Relaxed surfaces of Ag2HgSiO4 (Fmm2)

Miller indices refer to the conventional cell with roughly a = 6.8 Å, b = 6.8 Å, c = 10.5 Å. A slab's termination, or an adsorbate's site, needn't be the most stable one. Unless it was free, the lattice is the bulk crystal's, which may come from another functional.

A (010) slab (6 Ag, 3 Hg, 12 O and 3 Si atoms), relaxed in RPBE with the first 12 atoms held:
24
Lattice="6.3739 0 0 -2.6732 5.7862 0 0 0 24.6598" pbc="T T F"
O -1.218 4.855 10.235
Ag 0.918 1.451 10.62
Ag 2.768 4.344 10.62
O 3.306 1.962 11.005
Si 4.171 1.409 12.33
O -0.665 2.034 12.33
Hg -0.555 4.431 12.33
O 1.575 5.537 12.33
O 3.306 1.962 13.655
Ag 0.918 1.451 14.04
Ag 2.768 4.344 14.04
O -1.218 4.855 14.424
O 4.423 4.186 7.664
Ag 2.462 4.597 7.838
O 0.496 5.213 8.162
Si -0.736 4.225 8.758
O -0.225 2.637 8.927
Hg 4.389 1.282 9.015
Hg 4.389 1.282 15.645
O -0.225 2.637 15.733
Si -0.736 4.225 15.902
O 0.496 5.213 16.498
Ag 2.462 4.597 16.821
O 4.423 4.186 16.996

A (100) slab (6 Ag, 3 Hg, 12 O and 3 Si atoms), relaxed in RPBE with the first 17 atoms held:
24
Lattice="6.3662 0 0 -2.6918 5.7691 0 0 0 24.7027" pbc="T T F"
O -0.721 1.565 6.397
Ag 1.256 1.217 6.587
O 3.212 0.556 6.978
Si 4.49 1.515 7.554
Hg -0.681 4.493 7.707
O 3.993 3.118 7.751
O 4.969 0.89 9.023
Ag 0.911 1.447 9.384
Ag 2.749 4.331 9.384
O 0.44 3.774 9.746
O 2.169 0.19 11.101
Hg 3.958 1.534 11.101
O 4.42 3.723 11.101
Si -0.368 4.289 11.101
O 0.44 3.774 12.457
Ag 0.911 1.447 12.818
Ag 2.749 4.331 12.818
O 4.994 0.873 13.169
O 3.999 3.093 14.441
Hg -0.681 4.474 14.493
Si 4.504 1.493 14.638
O 3.227 0.533 15.212
Ag 1.272 1.199 15.61
O -0.707 1.548 15.795
